Relaxed structures: amorphous As40Ge30Se30

A learned potential made each cell by melting and quenching, and DFT then relaxed it at 0 K.

A cell of the glass, with its volume free (As40Ge30Se30), relaxed in r2SCAN+rVV10:
100
Lattice="13.8227 0 0 0 13.8227 0 0 0 13.8227" pbc="T T T"
Se 10.028 1.688 0.574
Se 1.276 10.913 0.612
Se 13.34 2.517 0.763
Se 7.988 4.777 0.848
As 3.288 0.816 1.043
Ge 1.819 2.875 1.261
Se 8.342 9.717 1.31
As 2.031 6.033 1.431
Ge 3.414 8.164 1.49
Se 5.01 10.969 1.49
As 13.454 6.474 1.942
As 9.902 7.997 1.917
Ge 11.18 12.451 1.927
Se 5.328 7.039 2.389
As 11.64 9.782 2.493
Ge 2.099 10.018 2.715
Se 13.454 13.11 2.76
Se 6.27 2.428 3.049
Ge 12.597 3.125 2.965
Ge 4.549 0.751 3.15
Se 10.375 4.023 3.107
As 13.801 8.613 3.185
As 2.347 4.392 3.264
Ge 5.505 12.31 3.387
Se 7.829 12.89 3.57
As 0.038 4.993 3.962
Ge 12.596 0.979 4.167
Ge 3.911 6.721 4.306
Se 7.247 9.191 4.396
As 11.098 10.463 4.791
As 2.92 1.266 4.949
Ge 8.68 11.067 4.869
Se 10.42 0.676 5.001
Ge 10.01 3.03 5.274
Ge 6.066 3.079 5.312
Ge 0.487 11.291 5.289
Ge 0.636 7.564 5.423
Ge 4.031 9.202 5.517
As 4.81 11.604 5.65
As 10.619 8.222 5.704
As 2.627 12.753 5.713
As 5.504 5.405 5.792
As 7.893 5.942 5.875
Se 0.02 1.163 6.145
Se 11.41 4.515 6.497
As 4.761 1.439 6.584
Ge 7.32 8.212 6.6
As 8.05 2.573 6.674
Se 1.871 9.505 6.664
Se 1.165 4.444 6.916
Se 12.603 7.767 6.967
As 8.275 11.247 7.281
As 13.422 12.842 7.295
Ge 3.512 5.545 7.603
Se 5.207 8.587 7.623
As 9.313 9.061 7.729
As 7.866 4.642 8.001
As 1.932 12.979 8.131
As 9.891 12.888 8.193
As 3.826 3.005 8.255
As 13.821 3.289 8.614
Ge 10.28 4.522 8.604
Ge 1.843 1.604 8.955
As 7.86 0.123 9.123
Se 12.538 10.389 9.211
Se 10.808 2.474 9.763
Se 10.892 6.539 9.779
As 5.645 2.601 9.863
As 1.794 6.418 9.87
Se 4.255 6.214 10.067
Ge 10.66 11.575 10.103
Se 2.224 9.95 10.303
Se 7.077 10.096 10.414
As 8.652 1.932 10.714
Se 4.652 12.717 10.665
As 0.625 4.462 10.796
Ge 7.015 12.43 10.875
Se 7.552 5.77 11.11
As 9.329 9.711 11.107
Ge 0.014 10.602 11.269
Ge 4.408 1.134 11.399
Se 2.051 1.377 11.355
Ge 5.475 4.566 11.369
Ge 12.505 5.878 11.48
Ge 1.946 8.079 11.67
As 11.628 13.161 11.736
Ge 9.557 0.414 12.463
Se 13.472 8.028 12.492
Ge 9.449 3.684 12.993
Se 3.964 7.973 12.978
As 7.717 12.804 13.199
As 2.436 4.467 13.305
As 10.208 7.401 13.318
Ge 9.287 10.906 13.258
As 7.714 6.745 13.383
As 11.676 11.447 13.482
As 11.376 5.262 13.576
As 5.233 1.707 13.655
Ge 3.336 12.057 13.741
As 4.873 4.198 13.761

A cell of the glass, with its volume free (As40Ge30Se30), relaxed in r2SCAN+rVV10:
100
Lattice="13.8812 0 0 0 13.8812 0 0 0 13.8812" pbc="T T T"
Ge 0.954 5.642 0.398
Se 1.75 8.006 0.552
Se 5.85 10.075 0.615
Ge 8.324 2.445 0.663
Se 2.254 12.104 0.689
Se 12.386 6.155 0.831
Ge 2.612 1.733 1.127
As 4.104 13.651 1.122
Ge 10.198 1.009 1.196
Se 12.19 2.297 1.248
Se 4.29 3.561 1.232
Se 6.803 6.601 1.25
Se 8.885 10.259 2.102
Ge 5.482 8.35 2.197
Ge 12.964 10.108 2.192
Ge 3.054 7.862 2.554
Se 13.029 12.511 2.658
As 7.816 3.268 2.907
Se 1.315 1.581 3.045
As 9.271 13.527 3.016
Ge 5.493 2.47 3.336
Ge 10.807 9.482 3.328
As 4.142 0.256 3.643
As 2.711 5.63 3.569
Ge 0.486 3.895 3.741
Ge 0.271 8.724 3.984
Se 2.546 9.658 3.992
As 5.116 5.675 4.058
Se 10.363 7.28 4.09
Se 5.851 12.498 4.198
Ge 11.318 12.776 4.242
Se 6.429 9.042 4.282
As 8.479 1.435 4.489
Se 11.595 4.157 4.653
Ge 10.606 2.208 5.548
As 11.066 10.676 5.505
As 5.173 3.749 5.581
As 5.173 7.541 5.71
Se 12.203 0.473 5.782
Se 13.421 10.326 5.768
As 7.589 4.309 5.945
Se 1.256 3.337 6.01
Se 13.738 6.681 5.997
Ge 2.186 5.629 6.106
Ge 9.42 8.136 6.206
Ge 6.296 12.773 6.542
As 7.294 6.643 6.55
As 8.536 11.717 6.841
Ge 12.491 4.547 6.992
As 6.25 1.189 7.564
Se 3.854 1.339 7.691
As 10.618 6.416 7.809
Se 10.521 2.782 7.897
As 9.003 13.869 7.936
Se 2.115 8.746 7.961
Se 4.871 11.407 8.002
Se 1.425 12.636 7.969
Ge 0.308 7.199 8.292
Ge 8.175 3.561 8.376
As 8.562 10.162 8.751
Ge 3.489 13.241 8.927
Ge 6.913 6.429 8.958
As 12.023 8.082 9.027
Ge 1.312 10.588 9.205
As 1.105 5.101 9.43
As 5.369 4.49 9.465
As 10.808 13.262 9.451
As 9.131 5.599 9.609
Se 5.596 8.346 9.648
As 7.144 13.856 9.582
As 3.37 6.11 9.668
Ge 6.458 10.764 10.007
As 12.969 10.759 10.164
As 9.961 11.194 10.56
As 7.969 1.861 10.966
Se 2.867 10.439 11.025
As 10.426 1.208 11.096
As 13.729 12.927 11.165
As 4.033 13.67 11.331
As 3.289 2.159 11.417
As 12.047 7.322 11.371
Se 12.504 3.847 11.545
As 0.099 5.727 11.626
As 5.971 4.98 11.858
Ge 4.595 8.277 11.998
As 13.512 9.231 12.014
As 3.707 5.916 12.115
Ge 2.096 12.418 12.171
Se 8.935 8.374 12.365
As 8.593 12.026 12.513
Ge 5.238 2.835 12.872
Se 1.451 2.049 12.968
As 10.448 13.544 13.001
As 6.876 0.997 13.119
Ge 6.72 8.094 13.255
Se 9.19 4.334 13.357
As 12.756 12.78 13.403
Ge 9.698 10.188 13.747
Ge 12.187 10.372 13.727
Ge 11.538 4.166 13.756

A cell of the glass, with its volume free (As40Ge30Se30), relaxed in r2SCAN+rVV10:
100
Lattice="13.8722 0 0 0 13.8722 0 0 0 13.8722" pbc="T T T"
Ge 9.501 10.262 0.064
Ge 6.846 4.287 0.193
As 13.347 0.479 0.33
As 13.733 2.916 0.32
Se 3.653 9.833 0.297
Ge 7.349 13.13 0.293
Se 4.989 13.469 0.286
As 11.031 12.171 0.389
As 9.962 2.053 0.903
As 2.217 6.144 0.871
Ge 13.668 6.873 1.113
As 1.773 13.734 1.089
As 9.035 4.28 1.351
Se 5.035 3.441 1.5
Ge 12.627 10.819 1.851
Ge 11.742 5.433 1.986
As 8.457 9.117 2.05
Se 10.661 8.131 2.156
Se 2.414 1.752 2.419
Se 12.765 3.105 2.575
As 0.473 8.713 2.571
Ge 3.589 9.326 2.623
Se 7.934 13.195 2.627
Ge 0.611 12.374 2.761
As 2.462 7.202 3.068
Ge 8.886 11.162 3.422
Ge 8.382 3.931 3.691
Se 5.602 9.749 3.71
As 11.27 11.43 3.9
Ge 0.644 2.057 4.019
Se 2.262 10.959 3.962
Se 7.536 6.129 4.056
As 11.147 6.728 4.083
As 11.479 13.853 4.073
As 13.025 8.263 4.565
Ge 4.658 11.887 4.631
As 13.85 13.643 4.805
As 7.032 2.203 4.853
Se 10.414 3.637 4.999
As 1.653 3.847 5.431
Se 7.806 11.541 5.546
Se 3.603 0.633 5.867
Ge 12.421 10.399 5.901
Se 2.826 7.42 6.087
As 5.623 3.712 6.24
Ge 9.014 2.189 6.343
Ge 10.682 0.377 6.403
Ge 7.122 5.686 6.373
Ge 0.478 7.289 6.418
Se 6.272 7.885 6.827
As 13.74 4.896 6.905
Se 10.533 8.929 6.923
Se 4.369 10.953 6.91
As 2.832 2.519 7.171
Se 12.522 1.57 7.424
Ge 9.138 10.857 7.365
Ge 3.573 12.981 7.73
As 9.112 5.42 7.845
Se 10.728 12.487 8.047
As 0.326 9.152 8.066
Se 6.24 2.766 8.326
As 3.451 7.911 8.457
As 8.729 3.076 8.628
As 3.767 5.432 8.603
As 1.3 12.931 8.73
Ge 1.285 5.345 8.903
As 1.475 1.539 9.082
Ge 6.928 8.207 9.086
Ge 11.953 8.901 9.079
As 11.674 2.914 9.214
Se 11.803 6.497 9.229
Se 7.661 10.485 9.172
As 1.334 7.686 9.732
Se 8.072 6.302 9.864
As 4.607 13.343 9.983
As 3.679 1.753 10.189
Ge 10.616 10.436 10.641
Se 2.624 12.091 10.565
As 0.389 3.994 10.785
Se 5.363 8.797 10.801
As 4.488 4.804 10.884
Ge 11.566 1.391 11.141
Se 9.491 0.159 11.207
Ge 12.787 6.017 11.375
As 13.525 13.785 11.761
As 6.759 2.74 12.125
As 2.432 4.346 12.207
Ge 4.822 6.886 12.156
Ge 12.253 11.643 12.163
As 10.266 8.584 12.276
As 2.688 1.908 12.438
Se 10.785 5.112 12.435
Se 0.17 10.003 12.667
As 12.665 8.066 12.951
Se 7.442 11.075 13.004
Ge 8.421 1.196 13.065
Ge 11.505 2.93 13.073
As 2.742 7.917 13.077
Ge 4.891 1.895 13.534
Se 6.697 6.636 13.641

A cell of the glass, with its volume free (As40Ge30Se30), relaxed in r2SCAN+rVV10:
100
Lattice="13.7913 0 0 0 13.7913 0 0 0 13.7913" pbc="T T T"
Se 0.966 11.119 0.021
Se 11.266 12.538 0.036
Ge 6.32 0.361 0.167
Ge 1.921 1.198 0.463
Ge 5.351 3.901 0.728
Ge 1.802 5.467 0.695
Ge 5.882 11.868 0.981
As 7.223 7.034 1.211
As 8.324 1.128 1.338
As 4.104 5.904 1.417
Se 4.741 1.675 1.455
Se 11.171 8.965 1.518
Se 7.946 10.81 1.507
Ge 9.701 6.959 1.629
Ge 9.359 12.726 1.645
As 7.487 4.62 1.757
Se 0.188 1.328 2.415
Se 0.273 5.183 2.503
Se 4.248 11.726 2.699
Se 11.125 3.485 3.08
As 2.188 8.681 3.123
As 4.575 9.387 3.276
Ge 1.118 3.233 3.655
Ge 10.379 5.648 3.737
Ge 3.835 5.409 3.794
As 10.758 9.982 3.78
Se 13.66 11.661 3.779
As 10.347 12.554 3.91
Ge 1.522 13.486 3.888
As 3.555 3 4.03
Ge 9.739 1.735 4.1
Se 8.645 8.961 4.293
Se 7.521 2.638 4.665
As 12.022 7.234 4.737
As 2.1 6.86 4.76
As 7.986 12.301 4.825
Ge 1.161 10.021 4.951
Se 5.648 6.136 5.161
Se 9.004 5.485 5.712
As 4.869 9.883 5.665
Ge 9.907 7.7 5.927
Ge 7.417 0.661 5.956
As 0.672 0.679 6.115
As 0.658 3.081 6.124
Ge 4.013 7.641 6.134
Se 5.181 13.671 6.081
Se 2.881 11.094 6.243
As 3.094 3.448 6.43
As 12.522 5.56 6.46
Se 10.582 2.091 6.58
As 13.315 9.136 6.646
As 11.719 12.121 6.863
Se 8.077 11.238 6.956
As 12.425 0.614 7.406
As 0.62 6.927 7.419
Ge 4.021 1.364 7.511
As 8.768 1.154 7.987
As 10.47 8.701 8.13
As 13.61 11.135 8.064
Ge 9.639 12.602 8.169
Se 6.695 7.073 8.41
Se 3.308 7.428 8.413
Ge 11.571 6.515 8.504
As 2.328 13.633 8.605
Se 5.621 2.544 8.87
Se 5.374 10.766 9.14
Ge 8.793 7.424 9.404
Se 2.142 3.765 9.485
Se 9.803 5.261 9.532
Ge 5.146 8.431 9.613
As 13.566 4.042 9.721
As 13.62 6.572 9.828
Ge 3.343 11.743 10.057
As 1.648 9.897 10.323
Ge 2.367 1.543 10.411
Se 9.223 11.839 10.443
As 13.029 13.185 10.455
Ge 4.786 1.921 11.021
Se 9.79 1.626 11.461
As 7.489 4.588 11.523
Se 8.416 8.511 11.51
Ge 10.799 13.27 11.521
Se 12.083 9.404 11.555
Ge 13.74 11.102 11.62
As 6.027 13.699 11.558
As 4.673 7.299 11.773
As 0.439 1.052 11.952
As 5.14 4.098 12.098
As 13.372 3.35 12.197
As 3.888 12.616 12.296
Ge 7.012 6.823 12.489
As 5.458 10.762 12.661
Ge 2.027 9.221 12.768
As 1.904 3.525 13.029
Ge 10.257 10.129 13.037
Se 0.674 7.281 13.364
Se 10.659 5.833 13.518
Ge 8.886 4.218 13.553
As 4.27 8.88 13.628
As 10.169 2.127 13.786

A cell of the glass, with its volume free (As40Ge30Se30), relaxed in r2SCAN+rVV10:
100
Lattice="13.7899 0 0 0 13.7899 0 0 0 13.7899" pbc="T T T"
As 5.284 10.293 0.046
Ge 7.747 10.557 0.191
As 6.875 3.163 0.442
As 7.324 12.964 0.427
Ge 9.627 13.786 0.509
As 4.07 6.17 0.702
As 10.778 8.059 0.72
Ge 2.639 0.281 0.878
As 0.805 12.422 0.931
Se 12.831 9.282 1.018
Ge 6.352 5.417 1.184
Se 3.064 2.8 1.342
Ge 0.631 3.475 1.263
Se 10.97 4.34 1.3
Se 0.448 5.814 1.389
Se 2.199 8.777 1.829
Se 8.967 9.472 1.873
As 12.468 0.677 2.345
Se 10.052 0.874 2.69
As 6.864 2.1 2.695
Ge 3.803 7.362 2.825
Se 3.918 13.332 2.779
Se 7.499 6.006 3.196
Ge 4.401 1.825 3.251
Se 13.521 2.585 3.274
As 12.791 9.297 3.412
As 1.326 10.259 3.506
As 11.535 11.431 3.556
As 5.47 8.952 3.658
Se 3.184 5.446 4.145
As 13.383 12.953 4.05
Ge 7.328 3.884 4.362
Se 8.487 10.456 5.008
Se 9.409 3.148 5.177
As 4.231 10.44 5.281
As 9.822 6.886 5.366
As 2.201 8.931 5.421
As 11.683 5.224 5.532
As 6.345 7.686 5.58
Se 6.268 0.42 5.772
Ge 4.54 2.154 5.82
Ge 10.754 10.907 5.824
Ge 4.636 5.947 5.962
As 13.339 6.987 6.167
Ge 13.444 0.029 6.401
Ge 11.432 8.512 6.434
Se 2.003 13.244 6.436
Se 13.289 2.408 6.498
As 6.017 4 6.461
Se 0.72 10.113 6.912
As 10.057 13.283 6.936
As 5.344 9.347 7.24
Ge 7.651 10.18 7.176
Ge 10.239 4.233 7.342
As 8.404 6.078 7.268
Ge 3.064 1.146 7.684
As 3.361 6.824 7.844
Ge 6.733 0.391 8.111
As 1.964 4.917 8.233
Ge 10.009 1.825 8.25
As 12.1 12.855 8.314
Ge 8.812 8.28 8.359
As 8.338 12.28 8.431
Ge 0.055 6.368 8.478
Se 11.084 8.656 8.828
Ge 13.356 2.524 8.868
As 2.049 9.746 8.894
Se 4.643 13.746 9.12
Se 7.795 2.169 9.248
As 5.132 6.321 9.541
Se 1.771 1.822 9.615
As 12.377 4.66 9.64
As 1.464 11.99 9.829
As 11.765 0.967 9.862
As 0.399 8.279 10.103
Se 7.619 8.495 10.471
Ge 2.117 5.052 10.71
Se 4.448 4.416 10.85
As 9.213 12.332 10.841
As 4.209 8.202 10.869
Ge 7.568 5.874 11.166
Se 9.682 4.76 11.545
As 5.505 11.098 11.474
As 13.724 11.074 11.513
Ge 3.213 12.111 11.644
As 2.062 7.32 11.681
Ge 13.664 4.515 11.838
Ge 8.954 10.064 11.85
As 6.982 13.178 11.785
Se 10.794 8.587 12.174
Se 3.664 0.495 12.526
Se 9.893 1.57 12.567
Ge 13.121 13.224 12.75
Se 0.034 2.319 13.018
Ge 5.145 7.941 13.135
As 1.754 10.794 13.148
Se 7.424 6.996 13.448
Ge 9.296 3.595 13.627
Ge 12.301 5.88 13.635
Se 11.069 12.058 13.601

A cell of the glass, with its volume free (As40Ge30Se30), relaxed in r2SCAN+rVV10:
100
Lattice="14.1105 0 0 0 14.1105 0 0 0 14.1105" pbc="T T T"
Se 0.817 9.988 0.128
Se 7.628 1.515 0.225
As 10.751 5.89 0.249
As 2.063 7.952 0.252
Ge 5.36 0.761 0.372
Ge 5.267 12.365 0.421
As 13.572 3.248 0.961
Se 5.624 7.993 1.132
Ge 0.009 0.843 1.276
Se 7.329 11.359 1.28
As 11.479 7.983 1.354
As 7.447 4.855 1.467
Ge 9.311 13.131 1.609
As 0.469 6.666 1.673
As 1.475 4.364 1.831
Ge 3.592 9.019 1.909
Se 3.593 11.485 1.859
Se 2.196 0.702 2.137
Se 10.218 2.854 2.29
Se 4.897 1.891 2.429
Ge 7.225 2.566 2.381
As 9.706 5.242 2.418
Ge 6.12 6.406 2.837
Se 9.626 8.484 2.808
As 12.548 0.243 3.119
Ge 12.427 2.694 3.27
Se 4.173 5.194 3.549
As 13.205 9.296 3.585
Se 9.808 12.017 3.741
As 0.708 7.432 4.024
As 0.557 3.797 4.073
As 2.728 8.857 4.246
As 1.91 1.733 4.291
Se 1.315 12.083 4.536
Ge 4.558 14.064 4.543
Ge 7.918 1.684 4.584
Ge 11.15 8.447 4.749
Se 6.286 12.404 4.827
Ge 0.202 0.05 4.866
Se 6.532 7.571 4.887
Se 11.674 6.039 5.044
Ge 4.192 7.046 5.059
Ge 8.461 13.419 5.068
Ge 13.78 10.621 5.534
Se 5.672 1.912 5.697
Se 11.264 2.146 5.722
As 9.097 3.2 6.144
Se 11.897 11.625 6.525
Se 8.279 10.29 6.929
Se 3.537 6.096 7.102
Ge 10.661 9.472 7.077
As 0.795 9.27 7.218
As 9.626 13.781 7.232
Ge 12.2 5.568 7.311
Se 4.349 10.031 7.325
As 14.017 14.062 7.335
Ge 12.402 3.163 7.645
As 0.597 2.32 7.662
As 2.341 13.454 7.743
Ge 6.241 1.099 7.951
As 8.61 1.713 8.133
Ge 2.279 10.976 8.154
Se 0.255 5.711 8.34
Ge 8.313 12.134 8.433
Ge 4.026 7.974 8.489
Se 10.394 6.21 8.658
As 5.908 12.818 8.699
As 13.118 9.312 8.914
Se 4.919 2.588 9.287
Se 6.175 7.386 9.351
As 11.027 2.718 9.606
Ge 0.312 7.512 9.864
As 6.661 9.649 9.934
Ge 0.495 1.676 10.064
As 9.089 9.149 10.197
As 9.926 11.473 10.241
As 2.072 13.855 10.199
As 12.334 0.808 10.378
As 2.62 8.076 10.514
As 2.251 10.517 10.583
As 13.915 10.919 10.582
As 11.053 5.052 10.72
Ge 4.182 0.896 10.822
As 6.144 13.56 11.06
Se 8.737 4.924 11.398
Se 0.993 3.454 11.58
Se 13.52 7.072 12.045
As 5.709 9.718 12.231
As 4.616 11.914 12.186
As 9.061 12.523 12.326
Ge 13.368 9.414 12.494
As 9.266 8.701 12.574
As 12.98 3.464 12.718
Ge 11.963 1.111 12.832
Se 3.727 1.742 13.027
Ge 7.795 10.587 13.126
Ge 8.498 6.379 13.348
Se 14.021 13.868 13.332
Ge 11.22 9.685 13.656
As 10.878 12.095 13.958
